Relaxed surfaces of GeTa4S8 (P63/mmc)

Miller indices refer to the conventional cell with roughly a = 6.6 Å, c = 13.3 Å. A slab's termination, or an adsorbate's site, needn't be the most stable one. Unless it was free, the lattice is the bulk crystal's, which may come from another functional.

A (0001) slab (4 Ge, 32 S and 16 Ta atoms), relaxed in r2SCAN+rVV10:
52
Lattice="6.6473 0 0 0 11.5135 0 0 0 28.3298" pbc="T T F"
Ge 0 11.503 7.842
S 1.709 0.991 9.228
S 4.938 0.991 9.228
S 0 3.867 9.237
S 0 9.535 9.231
S 3.324 9.586 9.215
S 3.324 3.855 9.272
S 1.652 6.731 9.261
S 4.995 6.731 9.261
Ta 0 0.003 10.775
Ta 1.62 2.912 10.808
Ta 5.027 2.912 10.808
Ta 0 5.752 10.809
Ta 3.324 5.794 10.774
Ta 1.72 8.66 10.81
Ta 4.927 8.66 10.81
Ta 3.324 11.444 10.806
S 1.668 0.963 12.337
S 4.979 0.963 12.337
S 3.324 3.847 12.347
S 0 9.595 12.336
S 0 3.846 12.387
S 1.656 6.734 12.366
S 4.991 6.734 12.366
S 3.324 9.608 12.403
Ge 0 0.002 14.135
Ge 3.324 5.754 14.195
S 3.324 1.911 15.943
S 0 7.662 15.927
S 0 1.909 15.983
S 1.655 4.794 15.993
S 4.992 4.794 15.993
S 3.324 7.675 15.994
S 1.668 10.536 15.963
S 4.979 10.536 15.963
Ta 3.324 0.005 17.521
Ta 1.703 2.845 17.522
Ta 4.944 2.845 17.522
Ta 0 5.826 17.524
Ta 1.603 8.61 17.519
Ta 5.044 8.61 17.519
Ta 3.324 5.754 17.555
Ta 0 11.476 17.555
S 0 1.902 19.058
S 3.324 1.89 19.093
S 1.614 4.766 19.102
S 5.033 4.766 19.102
S 0 7.684 19.115
S 3.324 7.735 19.099
S 1.671 10.539 19.069
S 4.976 10.539 19.069
Ge 3.324 5.768 20.488

A (10-11) slab (8 Ge, 64 S and 32 Ta atoms), relaxed in r2SCAN+rVV10 with the first 42 atoms held:
104
Lattice="13.2946 0 0 3.3237 14.6116 0 0 0 25.4822" pbc="T T F"
S 6.647 3.748 11.161
S 13.295 3.748 11.161
S 3.324 3.79 11.162
S 9.971 3.79 11.162
Ta 1.71 1.963 11.393
Ta 4.937 1.963 11.393
Ta 8.358 1.963 11.393
Ta 11.584 1.963 11.393
Ta 3.324 9.28 11.367
Ta 6.647 9.258 11.418
Ta 9.971 9.28 11.367
Ta 13.295 9.258 11.418
S 4.972 7.452 11.697
S 8.322 7.452 11.697
S 11.62 7.452 11.697
S 14.969 7.452 11.697
S 4.972 14.386 12.565
S 8.322 14.386 12.565
S 11.62 14.386 12.565
S 14.969 14.386 12.565
Ge 6.647 12.344 12.741
Ge 13.295 12.344 12.741
S 4.972 10.301 12.918
S 8.322 10.301 12.918
S 11.62 10.301 12.918
S 14.969 10.301 12.918
S 1.649 2.623 13.786
S 4.999 2.623 13.786
S 8.296 2.623 13.786
S 11.646 2.623 13.786
Ta 3.324 0.818 14.064
Ta 6.647 0.796 14.115
Ta 9.971 0.818 14.064
Ta 13.295 0.796 14.115
Ta 5.034 8.113 14.09
Ta 8.261 8.113 14.09
Ta 11.681 8.113 14.09
Ta 14.908 8.113 14.09
S 3.324 6.327 14.321
S 6.647 6.285 14.32
S 9.971 6.327 14.321
S 13.295 6.285 14.32
S 13.354 11.198 7.14
S 3.273 11.271 7.107
S 1.623 2.806 7.206
S 9.991 11.359 7.241
S 6.628 11.181 7.255
S 8.357 3.445 7.525
Ge 14.929 12.923 7.594
S 4.865 3.968 7.682
S 11.798 4.275 7.821
Ta 15.012 10.418 8.839
Ta 4.893 10.485 8.82
Ta 8.373 10.508 8.81
Ta 11.573 10.512 8.816
Ta 6.566 3.028 8.943
S 6.645 8.668 8.938
S 13.259 8.656 8.934
Ta 3.177 2.906 8.965
Ta 13.361 2.877 8.98
Ta 10.167 3.081 8.969
S 3.356 8.599 8.979
S 9.972 8.647 8.979
S 9.987 0.882 9.834
S 3.354 0.783 9.879
S 13.262 0.764 9.926
S 6.64 0.877 9.864
Ge 6.637 6.593 10.149
Ge 13.306 6.543 10.176
S 6.636 11.505 10.31
S 13.29 11.507 10.303
S 3.321 11.541 10.355
S 9.975 11.531 10.372
S 3.326 13.146 15.128
S 9.966 13.156 15.11
S 6.652 13.18 15.18
S 13.306 13.183 15.172
Ge 3.312 3.532 15.307
Ge 9.981 3.483 15.333
S 6.632 9.193 15.648
S 9.979 9.198 15.618
S 3.356 9.311 15.556
S 13.265 9.292 15.603
S 3.359 1.42 16.548
S 6.646 1.428 16.503
S 9.973 1.408 16.544
S 13.262 1.476 16.504
Ta 6.452 6.994 16.513
Ta 10.053 7.048 16.539
Ta 3.257 7.198 16.502
Ta 13.441 7.169 16.518
Ta 4.929 14.27 16.643
Ta 8.368 14.175 16.666
Ta 11.569 14.179 16.672
Ta 15.049 14.202 16.663
S 4.82 5.8 17.661
S 11.753 6.107 17.8
Ge 5.013 11.764 17.888
S 8.261 6.631 17.957
S 9.95 13.328 18.242
S 13.314 13.506 18.227
S 1.7 7.269 18.276
S 6.588 13.489 18.343
S 3.374 13.416 18.375

A (0001) slab (2 Ge, 16 S and 8 Ta atoms), relaxed in r2SCAN+rVV10 with the first 13 atoms held:
26
Lattice="6.6473 0 0 -3.3237 5.7567 0 0 0 26.5613" pbc="T T F"
S 0 1.934 10.589
S 3.324 1.919 10.628
S -1.649 4.79 10.589
S 1.649 4.79 10.589
Ge 0 0 12.396
S 1.675 0.967 14.204
S 4.972 0.967 14.204
S 0 3.838 14.165
S 3.324 3.823 14.204
Ta 0 0 15.754
Ta -1.613 2.906 15.754
Ta 1.613 2.906 15.754
Ta 0 5.701 15.754
S 0 1.935 7.504
S 3.324 1.919 7.452
S -1.648 4.789 7.504
S 1.648 4.789 7.504
Ta 0 0 9.001
Ta 3.324 0.061 9.037
Ta 1.715 2.848 9.037
Ta 4.932 2.848 9.037
S 1.706 0.985 17.322
S 4.941 0.985 17.322
S 0 3.838 17.348
S 3.324 3.786 17.322
Ge 0 0 18.694

A (11-24) slab (10 Ge, 80 S and 40 Ta atoms), relaxed in r2SCAN+rVV10:
130
Lattice="11.5135 0 0 0 18.8973 0 0 0 26.6411" pbc="T T F"
S 6.341 8.945 7.098
S 5.173 18.394 7.098
S 10.731 8.737 7.226
S 0.783 18.186 7.226
S 7.858 6.012 7.554
S 1.999 6.217 7.556
S 3.655 15.461 7.554
S 9.515 15.665 7.556
Ta 8.513 8.238 7.762
Ta 3 17.687 7.762
S 4.849 5.047 8.624
S 6.665 14.496 8.624
S 10.662 4.923 8.726
Ta 0.173 7.102 8.703
Ta 6.079 7.192 8.723
S 0.851 14.372 8.726
Ta 5.435 16.641 8.723
Ta 11.34 16.551 8.703
Ge 5.843 2.797 8.848
Ge 5.671 12.246 8.848
S 1.936 8.393 9.832
S 9.577 17.842 9.832
S 2.01 3.728 9.85
S 7.818 3.732 9.901
Ta 2.844 6.004 9.858
Ta 8.765 6.028 9.866
S 3.696 13.181 9.901
S 9.504 13.177 9.85
Ta 2.748 15.476 9.866
Ta 8.67 15.453 9.858
S 7.828 8.321 9.992
S 3.685 17.769 9.992
S 4.845 7.175 10.832
S 6.668 16.624 10.832
Ge 11.359 0.091 10.963
S 4.875 2.525 11.049
Ta 0.165 4.844 11.007
Ta 5.831 4.846 10.956
S 10.666 7.098 10.984
Ge 0.155 9.539 10.963
S 6.639 11.973 11.049
Ta 5.682 14.294 10.956
Ta 11.348 14.293 11.007
S 0.847 16.547 10.984
S 10.63 2.606 11.071
S 0.883 12.054 11.071
Ta 2.954 3.68 12.126
S 7.748 5.908 12.117
S 2.03 5.959 12.145
Ta 8.56 13.128 12.126
S 3.766 15.356 12.117
S 9.484 15.408 12.145
S 2.04 1.392 12.223
S 7.769 1.365 12.174
Ta 8.699 3.636 12.221
S 3.745 10.813 12.174
S 9.473 10.84 12.223
Ta 2.815 13.084 12.221
S 4.888 4.734 13.235
S 6.625 14.183 13.235
S 10.651 0.19 13.345
Ta 0.121 2.482 13.321
Ta 5.935 2.482 13.321
S 10.651 4.773 13.296
Ge 5.757 7.206 13.321
S 0.862 9.639 13.345
Ta 5.578 11.93 13.321
Ta 11.393 11.93 13.321
S 0.862 14.222 13.296
Ge 5.757 16.655 13.321
S 4.888 0.229 13.406
S 6.625 9.678 13.406
Ta 8.699 1.328 14.42
S 2.04 3.572 14.418
Ta 2.815 10.776 14.42
S 9.473 13.02 14.418
Ta 2.954 1.284 14.516
S 7.769 3.599 14.467
S 3.766 8.504 14.525
S 9.484 8.453 14.496
Ta 8.56 10.732 14.516
S 3.745 13.047 14.467
S 2.03 17.901 14.496
S 7.748 17.953 14.525
Ta 0.165 0.119 15.634
S 4.875 2.439 15.592
S 10.63 2.358 15.57
Ta 11.348 9.568 15.634
S 0.883 11.806 15.57
S 6.639 11.887 15.592
Ta 5.831 0.118 15.685
Ge 11.359 4.873 15.678
S 0.847 7.314 15.657
Ta 5.682 9.566 15.685
Ge 0.155 14.321 15.678
S 10.666 16.762 15.657
S 6.668 7.237 15.809
S 4.845 16.686 15.809
S 3.685 6.091 16.649
S 7.828 15.54 16.649
S 7.818 1.231 16.74
S 3.696 10.68 16.74
S 2.01 1.235 16.791
S 9.577 6.019 16.809
Ta 2.748 8.384 16.775
Ta 8.67 8.407 16.783
S 9.504 10.684 16.791
S 1.936 15.467 16.809
Ta 8.765 17.833 16.775
Ta 2.844 17.856 16.783
Ge 5.843 2.166 17.793
Ge 5.671 11.615 17.793
S 10.662 0.04 17.915
Ta 5.435 7.22 17.918
Ta 11.34 7.31 17.938
S 0.851 9.489 17.915
Ta 6.079 16.668 17.918
Ta 0.173 16.759 17.938
S 6.665 9.365 18.017
S 4.849 18.813 18.017
Ta 3 6.174 18.879
Ta 8.513 15.622 18.879
S 9.515 8.195 19.085
S 3.655 8.4 19.087
S 1.999 17.644 19.085
S 7.858 17.848 19.087
S 0.783 5.675 19.416
S 10.731 15.124 19.416
S 5.173 5.467 19.543
S 6.341 14.915 19.543

A (11-22) slab (8 Ge, 64 S and 32 Ta atoms), relaxed in r2SCAN+rVV10:
104
Lattice="11.5135 0 0 0 14.9849 0 0 0 26.8149" pbc="T T F"
S 10.945 2.625 6.9
S 6.288 10.311 7.001
S 6.562 2.501 7.094
S 10.655 10.473 7.273
Ge 11.506 6.691 7.659
Ta 8.777 2.182 7.761
Ta 8.452 9.872 7.821
S 3.779 0.263 8.205
S 1.901 7.811 8.213
S 9.43 0.021 8.33
S 7.858 7.655 8.324
Ta 5.603 1.44 9.022
Ta 11.22 1.526 9.021
Ta 11.482 9.11 9.027
Ta 6.09 9.142 9.101
S 4.832 7.109 9.629
S 1.936 10.512 9.601
S 0.937 14.49 9.638
S 3.845 3.065 9.665
S 9.452 3.021 9.825
S 6.626 14.391 9.778
S 10.631 6.934 9.867
S 7.848 10.631 9.936
Ge 5.607 4.437 10.392
Ge 0.203 12.01 10.45
Ta 2.927 0.818 10.453
Ta 8.524 0.817 10.504
Ta 2.862 8.379 10.513
Ta 8.752 8.38 10.534
S 0.926 2.237 11.009
S 4.839 9.805 11.092
S 6.611 2.213 11.191
S 1.997 6.206 11.157
S 3.765 13.649 11.181
S 7.78 6.243 11.276
S 10.661 9.734 11.274
S 9.5 13.674 11.275
Ta 11.435 0.076 11.885
Ta 5.851 7.616 11.893
Ta 5.597 0.079 11.955
Ta 0.167 7.604 12.001
S 3.736 1.504 12.645
S 4.906 5.43 12.595
S 9.529 1.452 12.668
S 10.642 5.47 12.731
S 2.034 9.01 12.693
S 7.759 8.971 12.724
S 0.886 12.903 12.661
S 6.64 12.948 12.743
Ta 2.953 6.817 13.322
Ta 2.826 14.318 13.342
Ge 0.014 3.06 13.374
Ge 5.771 10.571 13.441
Ta 8.71 6.814 13.493
Ta 8.582 14.298 13.473
S 0.883 0.683 14.072
S 7.791 4.621 14.122
S 2.002 4.66 14.091
S 4.885 8.161 14.084
S 3.772 12.179 14.147
S 6.643 0.728 14.154
S 10.662 8.201 14.22
S 9.493 12.127 14.17
Ta 5.923 6.027 14.814
Ta 0.094 6.015 14.922
Ta 5.678 13.555 14.93
Ta 11.354 13.552 14.86
S 4.904 3.897 15.541
S 2.023 7.388 15.539
S 3.743 14.942 15.54
S 0.854 11.418 15.624
S 9.522 14.967 15.634
S 10.596 3.826 15.723
S 7.753 7.426 15.658
S 6.683 11.394 15.806
Ta 2.995 5.251 16.281
Ta 8.619 5.252 16.302
Ta 2.767 12.814 16.311
Ge 5.96 1.622 16.365
Ge 11.363 9.195 16.423
Ta 8.684 12.813 16.362
S 2.091 3 16.879
S 4.874 6.697 16.947
S 3.695 10.61 16.99
S 0.87 14.225 17.037
S 7.693 3.119 17.214
S 10.589 6.522 17.186
S 9.602 10.567 17.15
S 6.694 14.126 17.177
Ta 0.333 4.489 17.714
Ta 5.726 4.521 17.788
Ta 5.463 12.105 17.794
Ta 11.36 12.191 17.793
S 2.102 5.976 18.491
S 3.673 13.61 18.485
S 7.658 5.82 18.602
S 9.536 13.368 18.61
Ta 2.695 3.759 18.994
Ta 3.02 11.449 19.054
Ge 5.749 6.94 19.156
S 4.898 3.158 19.542
S 0.805 11.13 19.721
S 0.531 3.32 19.814
S 5.189 11.006 19.915

A (11-23) slab (8 Ge, 64 S and 32 Ta atoms), relaxed in r2SCAN+rVV10 with the first 38 atoms held:
104
Lattice="11.5135 0 0 5.7567 16.7266 0 0 0 25.5742" pbc="T T F"
S 3.823 1.959 11.042
S 10.546 10.33 11.032
S 9.595 1.99 11.066
S 4.79 10.314 11.053
Ta 14.42 16.479 11.414
Ta 5.813 8.087 11.453
Ta 11.513 8.087 11.453
Ta 8.663 16.421 11.492
S 9.595 14.184 11.84
S 10.546 5.844 11.874
S 4.79 5.86 11.853
S 15.336 14.216 11.863
Ge 5.757 3.41 12.12
S 0.967 0.976 12.366
S 6.724 0.96 12.387
S 13.447 9.331 12.377
S 7.676 9.363 12.4
Ta 8.607 7.125 12.748
Ta 2.85 7.067 12.826
Ta 5.757 15.46 12.787
Ta 11.457 15.46 12.787
S 1.919 4.83 13.174
S 7.691 4.862 13.198
S 6.724 13.217 13.208
S 12.48 13.233 13.187
Ge 11.513 10.783 13.454
S 3.838 0.009 13.734
S 4.79 8.348 13.7
S 10.546 8.333 13.721
S 15.336 16.704 13.711
Ta 5.757 6.106 14.121
Ta 11.57 6.106 14.121
Ta 8.663 14.498 14.082
Ta 14.42 14.44 14.16
S 4.79 3.863 14.542
S 10.546 3.879 14.521
S 9.58 12.234 14.532
S 15.351 12.203 14.509
S 11.974 11.583 7.005
S 2.432 3.276 7.068
S 4.866 11.376 7.144
S 9.511 3.064 7.203
Ta 14.153 10.966 7.737
S 6.696 0.538 7.814
Ta 11.752 2.625 7.776
S 7.679 8.941 7.839
S 0.913 0.391 7.862
S 13.473 8.74 7.856
Ge 11.641 15.125 8.278
Ta 5.834 9.965 8.827
Ta 2.671 1.74 8.873
Ta 8.657 1.669 8.925
Ta 11.726 10.102 8.884
S 10.517 7.972 9.113
S 15.322 16.187 9.122
S 9.572 16.253 9.137
S 4.805 7.822 9.166
Ge 11.468 5.766 9.625
S 6.689 2.959 9.712
S 7.63 11.408 9.758
S 13.501 11.391 9.937
S 12.429 2.953 9.988
Ta 5.804 0.709 10.13
Ta 11.454 0.68 10.141
Ta 14.409 9.086 10.118
Ta 8.517 9.071 10.157
S 7.679 6.821 10.487
S 13.473 6.819 10.518
S 6.742 15.193 10.544
S 12.52 15.139 10.554
Ge 5.935 12.69 10.833
Ge 11.691 1.52 14.748
S 7.663 7.369 15.022
S 12.516 15.78 15.02
S 13.439 7.376 15.073
S 6.716 15.685 15.051
Ta 2.79 5.129 15.428
Ta 8.652 5.141 15.431
S 6.9 11.126 15.536
Ta 5.783 13.445 15.463
Ta 11.512 13.505 15.487
S 7.75 2.834 15.677
S 1.876 2.802 15.824
S 12.598 11.022 15.801
S 4.773 6.267 16.438
S 10.558 6.391 16.396
S 9.527 14.795 16.398
Ge 5.364 9.68 16.463
S 15.4 14.665 16.454
Ta 5.943 4.154 16.679
Ta 8.551 12.528 16.731
Ta 14.373 12.484 16.7
Ta 11.6 4.253 16.753
Ge 11.501 15.966 17.158
Ta 11.435 11.778 17.631
S 1.915 5.294 17.737
S 7.712 5.509 17.69
S 6.765 13.593 17.722
Ta 8.394 3.291 17.861
S 12.605 13.773 17.899
S 4.187 11.145 17.977
S 10.617 2.873 18.452
S 9.376 11.105 18.48
S 6.207 2.665 18.567
